Crystal record: Hg3PI3 (Pm)

This crystal was modelled from Hg3AsI3 (Pm; itself a constructed crystal) by replacing As by P.

How was it computed?
The geometry is from r2SCAN (VASP, 450 eV cutoff) under symmetry constraints. Single-point runs followed with the hybrid HSE06 (VASP). Values from PBEsol (VASP) follow a separate relaxation.

Computing times, on virtual CPUs of a shared Intel Xeon server
Method | k-points | One run
r2SCAN (VASP) | 3×5×3 | 2.6 min on 1 CPU
PBEsol (VASP) | 3×5×3 | 63 s on 1 CPU
mBJ (VASP) | 3×5×3 | 2.5 min on 1 CPU
TASK (VASP) | 3×5×3 | 2 min on 1 CPU
HSE06 (VASP) | 2×4×2 | 2.9 min on 6 CPUs
HSE12 (VASP) | 2×4×2 | 3.2 min on 6 CPUs
One run is the wall time to compute the 7-atom cell from scratch, at fixed geometry with those k-points, plus any analysis of its bands, orbitals and charges, which differs between methods. Semilocal runs correct the energies, forces and stresses of HSE06 (VASP) and HSE12 (VASP) for a coarse k-mesh, and a single run's time leaves them out.

Spin-orbit coupling is left out of the properties listed below, though the crystal holds Hg and I. The formation energy's elemental references include the I2 molecule and orthorhombic P. The HSE06 k-mesh is coarse, which can put its gap about 0.1 eV off.

Where are the atoms?
The crystal is monoclinic (Pm). Its primitive cell in extended XYZ format, in Å:
7
Lattice="7.4754 0 0.1945 0 4.5421 0 0.1537 0 7.5228" pbc="T T T"
P 6.277 0 2.378
I 2.818 0 6.488
I 6.439 2.271 6.259
I 2.456 2.271 2.771
Hg 0.248 0 0.238
Hg 4.013 0 1.451
Hg 6.575 2.271 3.331

What is known of its stability?
At 0 K, PBEsol finds a vibration that is very soft or unstable.

What does the calculation predict?
Band gap (eV): r2SCAN gives 1.06, HSE06 gives 1.56, PBEsol gives 0.67
Formation energy (eV/atom): r2SCAN gives −0.336, PBEsol gives −0.310
Volume per atom (Å³): r2SCAN gives 36.47, PBEsol gives 35.23
Bulk modulus (GPa): r2SCAN gives 18, PBEsol gives 17
Harmonic-mean electron mass (m_e): r2SCAN gives 0.134, HSE06 gives 0.151, PBEsol gives 0.095
Harmonic-mean hole mass (m_e): r2SCAN gives 0.23, HSE06 gives 0.34, PBEsol gives 0.21

In r2SCAN the gap is direct; the valence edge is mainly I p and P p; the conduction edge is mainly Hg s and P s. mBJ in the program VASP disagrees on the harmonic-mean hole mass, giving 0.59 m_e.